Relaxed surfaces of SnGe4O9 (C2)

Miller indices refer to the conventional cell with roughly a = 7.3 Å, b = 11.4 Å, c = 4.7 Å, beta = 115.1°. A slab's termination, or an adsorbate's site, needn't be the most stable one. Unless it was free, the lattice is the bulk crystal's, which may come from another functional.

A (100) slab (16 Ge, 36 O and 4 Sn atoms), relaxed in r2SCAN+rVV10:
56
Lattice="4.6393 0 0 0 11.4336 0 0 0 28.2981" pbc="T T F"
O 0.136 8.694 7.212
O 4.267 5.717 7.911
Ge 3.97 7.391 8.112
O 2.597 10.479 8.061
O 2.299 7.789 8.39
Ge 1.302 9.297 8.397
Sn 1.433 5.058 8.974
O 1.433 2.957 9.097
O 0.478 10.54 9.437
Ge 3.403 10.808 9.57
O 0.14 7.846 9.701
O 3.178 0.884 10.409
Ge 2.267 2.408 10.486
O 2.821 9.608 10.769
O 3.449 3.588 11.027
Ge 3.802 8.196 11.119
O 2.767 6.835 11.354
O 0.976 4.875 11.58
O 1.07 2.105 11.802
Ge 4.608 3.575 12.45
O 0.277 8.54 12.398
Ge 2.256 5.616 12.495
Sn 0.092 0.282 12.59
O 3.644 2.082 13.263
O 3.562 4.843 13.351
O 1.113 3.65 13.936
O 1.647 6.54 13.933
Ge 0.837 8.133 13.991
Ge 2.263 2.416 14.307
O 1.453 0.823 14.366
O 1.987 9.367 14.362
O 4.177 10.56 14.947
O 4.096 7.799 15.036
Sn 3.008 5.999 15.709
Ge 3.131 9.292 15.848
Ge 0.844 11.333 15.804
O 2.823 2.824 15.901
O 2.03 7.822 16.496
O 2.124 10.592 16.718
O 0.333 1.119 16.944
Ge 3.937 2.479 17.179
O 4.291 9.305 17.271
O 0.279 3.891 17.529
Ge 0.833 8.125 17.812
O 4.562 6.601 17.889
O 2.96 2.129 18.597
Ge 4.337 5.092 18.728
O 2.622 4.824 18.861
O 1.667 8.673 19.201
Sn 1.667 10.775 19.324
O 0.801 2.072 19.909
Ge 1.798 3.58 19.901
Ge 3.769 1.674 20.187
O 0.503 4.762 20.237
O 3.472 0 20.387
O 2.964 2.977 21.086

A (100) slab (24 Ge, 54 O and 6 Sn atoms), relaxed in r2SCAN+rVV10 with the first 28 atoms held:
84
Lattice="4.6393 0 0 0 11.4336 0 0 0 34.9692" pbc="T T F"
Ge 2.299 2.3 14.347
O 1.952 9.246 14.344
O 1.408 0.778 14.487
O 4.129 10.449 14.934
O 4.147 7.694 15.116
O 3.1 2.765 15.817
Sn 3.1 5.819 15.817
Ge 3.1 9.186 15.817
Ge 0.78 11.199 15.817
O 2.053 7.694 16.518
O 2.071 10.449 16.7
O 0.153 0.778 17.147
Ge 3.901 2.3 17.287
O 4.248 9.246 17.29
O 0.412 3.529 17.68
Ge 0.76 8.017 17.682
O 4.508 6.495 17.823
O 2.59 4.733 18.269
O 2.607 1.977 18.452
Sn 1.561 0.102 19.152
Ge 1.561 3.47 19.152
Ge 3.88 5.482 19.152
O 1.561 8.481 19.152
O 0.514 1.977 19.853
O 0.531 4.733 20.036
O 3.253 6.495 20.482
O 2.709 3.529 20.625
Ge 2.361 8.017 20.623
O 0.135 8.538 7.222
O 4.27 5.559 7.918
Ge 3.973 7.231 8.123
O 2.593 10.334 8.06
O 2.301 7.638 8.401
Ge 1.305 9.144 8.399
Sn 1.436 4.895 8.99
O 1.452 2.789 9.097
O 0.477 10.383 9.442
Ge 3.402 10.65 9.57
O 0.136 7.684 9.715
O 3.188 0.715 10.438
Ge 2.287 2.255 10.49
O 2.807 9.45 10.76
O 3.481 3.426 11.004
Ge 3.781 8.034 11.118
O 2.746 6.68 11.366
O 0.998 4.711 11.58
O 1.079 1.956 11.802
Ge 4.618 3.428 12.448
O 0.22 8.411 12.417
Ge 2.252 5.465 12.527
Sn 0.091 0.163 12.557
O 3.623 1.923 13.231
O 3.578 4.686 13.339
O 1.142 3.517 13.937
O 1.639 6.401 13.94
Ge 0.831 7.977 13.98
O 3.021 0.684 21.029
Ge 3.829 2.26 20.99
O 3.519 9.234 21.032
O 1.082 10.403 21.63
O 1.037 7.64 21.738
Sn 4.57 5.88 22.413
Ge 2.409 11.182 22.442
Ge 0.043 9.145 22.522
O 4.441 2.695 22.552
O 3.581 7.673 23.167
O 3.662 10.428 23.39
O 1.915 0.964 23.604
Ge 0.88 2.317 23.851
O 1.18 9.143 23.965
O 1.854 3.733 24.21
O 1.473 6.432 24.531
Ge 2.374 7.972 24.479
O 4.524 1.967 25.255
Ge 1.259 4.933 25.399
O 4.183 4.667 25.527
O 3.209 8.505 25.873
Sn 3.225 10.612 25.979
O 2.359 1.921 26.568
Ge 3.356 3.427 26.57
Ge 0.688 1.514 26.846
O 2.067 4.618 26.91
O 0.39 11.276 27.051
O 4.525 2.821 27.747
